Relaxed structures: Pnnm FeAs2(010) on R3m InGaZnO4(11-20)

7 cells of FeAs2(010) on 2 of InGaZnO4(11-20), with [101] along [1-100]; the film is strained by −2.1% and −4.5% in the plane and +1.4% along its normal. The learned potential PET-MAD placed the film on the substrate, for up to three pairs of terminations. DFT then relaxed up to 6 Å on each side of the interface, with the rest of the substrate held and the rest of the film rigid, and the same atoms of each slab alone.

The interface (112 As, 56 Fe, 22 Ga, 22 In, 88 O and 22 Zn atoms), relaxed in r2SCAN+rVV10:
322
Lattice="5.7329 0 0 -1.911 17.1474 0 0 0 56" pbc="T T F"
O 3.889 4.18 7.381
O 3.836 7.833 7.411
O 0.067 12.754 7.381
O 0.014 16.407 7.411
O 0.313 2.14 7.491
O 1.783 5.733 7.524
O 2.224 10.713 7.491
O 3.694 14.306 7.524
In 1.935 3.436 7.639
In 3.846 12.01 7.639
Zn 0.366 0.28 7.75
Ga 3.629 6.018 7.652
Zn 2.277 8.854 7.75
Ga -0.193 14.592 7.652
O 1.027 8.067 9.019
Zn -0.905 8.566 9.033
O 2.938 16.641 9.019
Zn 1.006 17.14 9.033
O 2.913 2 9.051
In 4.801 3.05 9.052
Ga 0.924 6.088 9.133
O -0.908 10.573 9.051
In 0.979 11.623 9.052
Ga 2.835 14.662 9.133
O 4.77 6.097 9.196
O 0.949 14.671 9.196
O 0.88 4.138 9.365
O 2.791 12.712 9.365
O 3.869 8.072 10.745
O 0.047 16.645 10.745
O -0.022 1.939 10.781
In 1.912 2.963 10.808
O 3.788 4.095 10.775
Ga 3.816 6.053 10.812
O 1.916 6.177 10.79
Zn 1.932 8.552 10.802
O 1.889 10.513 10.781
In 3.823 11.536 10.808
O -0.034 12.669 10.775
Ga -0.006 14.627 10.812
O 3.827 14.751 10.79
Zn -1.89 17.125 10.802
Zn 2.867 0.006 12.438
O 2.867 1.974 12.438
In 4.777 3.033 12.438
O 0.956 4.107 12.438
Ga 0.956 6.055 12.438
O 4.777 6.074 12.438
O 0.956 8.024 12.438
Zn -0.956 8.58 12.438
O -0.956 10.547 12.438
In 0.956 11.607 12.438
O 2.867 12.68 12.438
O 0.955 14.647 12.438
Ga 2.867 14.629 12.438
O 2.867 16.597 12.438
Zn 0 0.006 14.093
O 0 1.974 14.093
In 1.911 3.033 14.093
O 3.822 4.107 14.093
O 1.911 6.074 14.093
Ga 3.822 6.055 14.093
O 3.822 8.024 14.093
Zn 1.911 8.58 14.093
O 1.911 10.547 14.093
In 3.822 11.607 14.093
O 0 12.68 14.093
Ga 0 14.629 14.093
O 3.822 14.647 14.093
O 0 16.597 14.093
Zn 2.867 0.006 15.748
O 2.867 1.974 15.748
In 4.777 3.033 15.748
O 0.956 4.107 15.748
Ga 0.956 6.055 15.748
O 4.777 6.074 15.748
O 0.956 8.024 15.748
Zn -0.956 8.58 15.748
O -0.956 10.547 15.748
In 0.956 11.607 15.748
O 2.867 12.68 15.748
O 0.955 14.647 15.748
Ga 2.867 14.629 15.748
O 2.867 16.597 15.748
Zn 0 0.006 17.403
O 0 1.974 17.403
In 1.911 3.033 17.403
O 3.822 4.107 17.403
O 1.911 6.074 17.403
Ga 3.822 6.055 17.403
O 3.822 8.024 17.403
Zn 1.911 8.58 17.403
O 1.911 10.547 17.403
In 3.822 11.607 17.403
O 0 12.68 17.403
Ga 0 14.629 17.403
O 3.822 14.647 17.403
O 0 16.597 17.403
Zn 2.867 0.006 19.058
O 2.867 1.974 19.058
In 4.777 3.033 19.058
O 0.956 4.107 19.058
Ga 0.956 6.055 19.058
O 4.777 6.074 19.058
O 0.956 8.024 19.058
Zn -0.956 8.58 19.058
O -0.956 10.547 19.058
In 0.956 11.607 19.058
O 2.867 12.68 19.058
O 0.955 14.647 19.058
Ga 2.867 14.629 19.058
O 2.867 16.597 19.058
Zn 1.913 8.684 20.641
O 3.933 14.564 20.571
Zn 0.009 0.044 20.669
O -0.069 1.993 20.731
O 1.862 6.002 20.74
Ga 3.772 6.042 20.713
O 3.777 8.042 20.683
In 3.944 11.683 20.738
O 0.084 12.694 20.681
Ga 0.082 14.65 20.727
O -0.014 16.589 20.691
In 1.817 3.094 20.756
O 3.772 4.091 20.753
O 2.046 10.648 20.82
O 2.695 16.578 22.145
Zn 2.868 0.183 22.168
O 0.85 8.041 22.18
O 1.315 14.311 22.192
Zn 4.756 8.738 22.268
O -0.589 10.673 22.343
Ga 3.208 14.645 22.291
O 2.613 2.025 22.42
In 4.562 2.914 22.436
O 0.707 4.115 22.428
Ga 0.87 6.063 22.406
O 4.667 6.112 22.383
In 1.248 11.986 22.38
O 3.297 12.691 22.583
O -1.01 15.38 23.108
Zn 1.81 8.769 23.648
Ga 3.678 6.49 23.922
O 3.675 8.375 23.891
Ga 0.547 14.779 23.878
O 5.373 1.724 24.018
O 1.868 6.226 23.992
Zn 3.403 16.929 23.981
O 1.684 10.736 24.122
O 3.455 3.959 24.209
In -1.212 11.473 24.166
In 1.263 3.227 24.289
O 0.297 13.107 24.559
O 1.692 15.968 24.689
As 3.302 13.495 25.718
As 2.389 1.137 25.753
As -0.612 6.003 25.825
As 0.654 8.45 25.801
As 3.905 3.593 25.865
As 2.027 10.912 25.877
As -1.031 15.957 25.914
Fe -0.299 13.812 26.622
Fe 4.488 1.585 26.668
Fe 0.193 4.036 26.664
Fe 1.441 6.484 26.685
Fe 2.76 8.897 26.707
Fe 4.043 11.403 26.651
Fe 1.146 16.274 26.664
As 2.252 4.457 27.431
As -0.86 9.386 27.442
As 0.416 11.821 27.435
As 0.894 1.986 27.463
As 3.559 6.898 27.5
As 1.854 14.242 27.467
As 3.223 16.708 27.578
As 3.707 1.99 28.804
As 5.103 4.445 28.811
As 0.692 6.898 28.811
As 2.032 9.344 28.817
As 3.368 11.815 28.804
As -1.002 14.255 28.781
As 0.395 16.685 28.813
Fe 2.987 4.015 29.625
Fe 4.322 6.464 29.649
Fe -0.069 8.916 29.633
Fe 1.276 11.355 29.621
Fe 1.6 1.566 29.653
Fe 2.637 13.814 29.655
Fe -1.712 16.266 29.686
As 5.228 1.14 30.498
As 0.874 3.583 30.495
As 2.226 6.024 30.484
As 3.58 8.479 30.487
As -0.817 10.936 30.48
As 0.541 13.385 30.471
As 1.918 15.832 30.501
As 2.338 1.132 31.814
As 3.703 3.581 31.814
As -0.665 6.031 31.814
As 0.7 8.481 31.814
As 2.065 10.93 31.814
As 3.43 13.38 31.814
As -0.938 15.83 31.814
Fe 4.446 1.568 32.659
Fe 0.078 4.018 32.659
Fe 1.443 6.468 32.659
Fe 2.808 8.917 32.659
Fe 4.173 11.367 32.659
Fe -0.195 13.816 32.659
Fe 1.17 16.266 32.659
As 0.814 1.994 33.505
As 2.179 4.443 33.505
As 3.544 6.893 33.505
As -0.824 9.342 33.505
As 0.541 11.792 33.505
As 1.906 14.242 33.505
As 3.271 16.691 33.505
As 3.681 1.994 34.831
As 5.046 4.444 34.831
As 0.678 6.893 34.831
As 2.043 9.343 34.831
As 3.408 11.793 34.831
As -0.96 14.242 34.831
As 0.405 16.692 34.831
Fe 1.579 1.567 35.677
Fe 2.944 4.016 35.677
Fe 4.309 6.466 35.677
Fe -0.059 8.916 35.677
Fe 1.306 11.365 35.677
Fe 2.671 13.815 35.677
Fe -1.697 16.265 35.677
As 5.207 1.135 36.522
As 0.839 3.585 36.522
As 2.204 6.035 36.522
As 3.568 8.484 36.522
As -0.799 10.934 36.522
As 0.566 13.383 36.522
As 1.93 15.833 36.522
As 2.338 1.132 37.849
As 3.703 3.581 37.849
As -0.665 6.031 37.849
As 0.7 8.481 37.849
As 2.065 10.93 37.849
As 3.43 13.38 37.849
As -0.938 15.83 37.849
Fe 4.446 1.568 38.694
Fe 0.078 4.018 38.694
Fe 1.443 6.468 38.694
Fe 2.808 8.917 38.694
Fe 4.173 11.367 38.694
Fe -0.195 13.816 38.694
Fe 1.17 16.266 38.694
As 0.814 1.994 39.54
As 2.179 4.443 39.54
As 3.544 6.893 39.54
As -0.824 9.342 39.54
As 0.541 11.792 39.54
As 1.906 14.242 39.54
As 3.271 16.691 39.54
As 3.681 1.994 40.865
As 5.046 4.444 40.865
As 0.678 6.893 40.865
As 2.043 9.343 40.865
As 3.408 11.793 40.865
As -0.96 14.242 40.865
As 0.405 16.692 40.865
Fe 1.579 1.567 41.712
Fe 2.944 4.016 41.712
Fe 4.309 6.466 41.712
Fe -0.059 8.916 41.712
Fe 1.306 11.365 41.712
Fe 2.671 13.815 41.712
Fe -1.697 16.265 41.712
As 5.207 1.135 42.557
As 0.839 3.585 42.557
As 2.204 6.035 42.557
As 3.568 8.484 42.557
As -0.799 10.934 42.557
As 0.566 13.383 42.557
As 1.93 15.833 42.557
As 2.347 1.129 43.862
As 3.712 3.579 43.862
As -0.656 6.028 43.862
As 0.709 8.478 43.862
As 2.074 10.928 43.862
As 3.438 13.377 43.862
As -0.929 15.827 43.862
Fe 4.437 1.569 44.706
Fe 0.069 4.019 44.706
Fe 1.434 6.469 44.706
Fe 2.799 8.918 44.706
Fe 4.164 11.368 44.706
Fe -0.204 13.818 44.706
Fe 1.161 16.267 44.706
As 0.802 2 45.528
As 2.167 4.45 45.528
As 3.532 6.899 45.528
As -0.836 9.349 45.528
As 0.529 11.799 45.528
As 1.894 14.248 45.528
As 3.259 16.698 45.528
As 3.654 2.005 46.892
As 5.019 4.455 46.892
As 0.651 6.904 46.892
As 2.016 9.354 46.892
As 3.381 11.804 46.892
As -0.987 14.253 46.892
As 0.378 16.703 46.892
Fe 1.507 1.599 47.612
Fe 2.872 4.049 47.612
Fe 4.237 6.498 47.612
Fe -0.131 8.948 47.612
Fe 1.234 11.398 47.612
Fe 2.599 13.847 47.612
Fe -1.769 16.297 47.612
As 5.178 1.145 48.673
As 0.81 3.595 48.673
As 2.175 6.045 48.673
As 3.54 8.494 48.673
As -0.828 10.944 48.673
As 0.537 13.394 48.673
As 1.902 15.843 48.673

The strained slab of Pnnm FeAs2(010) alone (112 As and 56 Fe atoms), relaxed in r2SCAN+rVV10:
168
Lattice="5.7329 0 0 -1.911 17.1474 0 0 0 36" pbc="T T F"
As 2.303 1.148 6.47
As 3.668 3.598 6.471
As 5.033 6.047 6.471
As 0.665 8.497 6.471
As 2.03 10.947 6.471
As 3.395 13.396 6.471
As -0.973 15.846 6.471
Fe 4.364 1.603 7.55
Fe -0.004 4.053 7.55
Fe 1.361 6.503 7.55
Fe 2.726 8.952 7.55
Fe 4.091 11.402 7.55
Fe -0.277 13.852 7.55
Fe 1.088 16.301 7.55
As 0.791 2.001 8.254
As 2.156 4.451 8.254
As 3.521 6.9 8.254
As -0.847 9.35 8.254
As 0.518 11.8 8.254
As 1.883 14.249 8.254
As 3.248 16.699 8.254
As 3.65 2.006 9.633
As 5.015 4.456 9.633
As 0.647 6.905 9.633
As 2.012 9.355 9.633
As 3.377 11.805 9.633
As -0.991 14.254 9.633
As 0.374 16.704 9.633
Fe 1.554 1.571 10.46
Fe 2.919 4.021 10.46
Fe 4.284 6.471 10.46
Fe -0.084 8.92 10.46
Fe 1.281 11.37 10.46
Fe 2.646 13.82 10.46
Fe -1.722 16.269 10.46
As 5.193 1.137 11.304
As 0.825 3.587 11.304
As 2.19 6.036 11.304
As 3.555 8.486 11.304
As -0.813 10.935 11.304
As 0.552 13.385 11.304
As 1.917 15.835 11.304
As 2.314 1.138 12.63
As 3.679 3.588 12.63
As 5.044 6.037 12.63
As 0.676 8.487 12.63
As 2.041 10.937 12.63
As 3.406 13.386 12.63
As -0.962 15.836 12.63
Fe 4.423 1.574 13.475
Fe 0.054 4.024 13.475
Fe 1.42 6.474 13.475
Fe 2.785 8.923 13.475
Fe 4.149 11.373 13.475
Fe -0.218 13.823 13.475
Fe 1.147 16.272 13.475
As 0.79 2 14.321
As 2.155 4.449 14.321
As 3.52 6.899 14.321
As -0.848 9.349 14.321
As 0.517 11.798 14.321
As 1.882 14.248 14.321
As 3.247 16.698 14.321
As 3.657 2 15.646
As 5.022 4.45 15.646
As 0.654 6.899 15.646
As 2.019 9.349 15.646
As 3.384 11.799 15.646
As -0.984 14.248 15.646
As 0.381 16.698 15.646
Fe 1.555 1.573 16.492
Fe 2.92 4.023 16.492
Fe 4.285 6.472 16.492
Fe -0.083 8.922 16.492
Fe 1.282 11.372 16.492
Fe 2.647 13.821 16.492
Fe -1.721 16.271 16.492
As 5.183 1.142 17.338
As 0.815 3.591 17.338
As 2.18 6.041 17.338
As 3.545 8.491 17.338
As -0.823 10.94 17.338
As 0.542 13.39 17.338
As 1.907 15.839 17.338
As 2.314 1.138 18.665
As 3.679 3.588 18.665
As 5.044 6.037 18.665
As 0.676 8.487 18.665
As 2.041 10.937 18.665
As 3.406 13.386 18.665
As -0.962 15.836 18.665
Fe 4.423 1.574 19.51
Fe 0.054 4.024 19.51
Fe 1.42 6.474 19.51
Fe 2.785 8.923 19.51
Fe 4.149 11.373 19.51
Fe -0.218 13.823 19.51
Fe 1.147 16.272 19.51
As 0.79 2 20.355
As 2.155 4.449 20.355
As 3.52 6.899 20.355
As -0.848 9.349 20.355
As 0.517 11.798 20.355
As 1.882 14.248 20.355
As 3.247 16.698 20.355
As 3.657 2 21.681
As 5.022 4.45 21.681
As 0.654 6.899 21.681
As 2.019 9.349 21.681
As 3.384 11.799 21.681
As -0.984 14.248 21.681
As 0.381 16.698 21.681
Fe 1.555 1.573 22.527
Fe 2.92 4.023 22.527
Fe 4.285 6.472 22.527
Fe -0.083 8.922 22.527
Fe 1.282 11.372 22.527
Fe 2.647 13.821 22.527
Fe -1.721 16.271 22.527
As 5.183 1.142 23.373
As 0.815 3.591 23.373
As 2.18 6.041 23.373
As 3.545 8.491 23.373
As -0.823 10.94 23.373
As 0.542 13.39 23.373
As 1.907 15.839 23.373
As 2.323 1.135 24.677
As 3.688 3.585 24.677
As 5.053 6.035 24.677
As 0.685 8.484 24.677
As 2.05 10.934 24.677
As 3.415 13.383 24.677
As -0.953 15.833 24.677
Fe 4.413 1.576 25.522
Fe 0.045 4.025 25.522
Fe 1.41 6.475 25.522
Fe 2.775 8.925 25.522
Fe 4.14 11.374 25.522
Fe -0.228 13.824 25.522
Fe 1.137 16.273 25.522
As 0.778 2.006 26.344
As 2.143 4.456 26.344
As 3.508 6.906 26.344
As -0.86 9.355 26.344
As 0.505 11.805 26.344
As 1.87 14.255 26.344
As 3.235 16.704 26.344
As 3.63 2.011 27.707
As 4.995 4.461 27.707
As 0.627 6.911 27.707
As 1.992 9.36 27.707
As 3.357 11.81 27.707
As -1.011 14.259 27.707
As 0.354 16.709 27.707
Fe 1.483 1.605 28.428
Fe 2.848 4.055 28.428
Fe 4.213 6.505 28.428
Fe -0.155 8.954 28.428
Fe 1.21 11.404 28.428
Fe 2.575 13.853 28.428
Fe -1.793 16.303 28.428
As 5.154 1.152 29.489
As 0.786 3.601 29.489
As 2.151 6.051 29.489
As 3.516 8.501 29.489
As -0.852 10.95 29.489
As 0.513 13.4 29.489
As 1.878 15.849 29.489
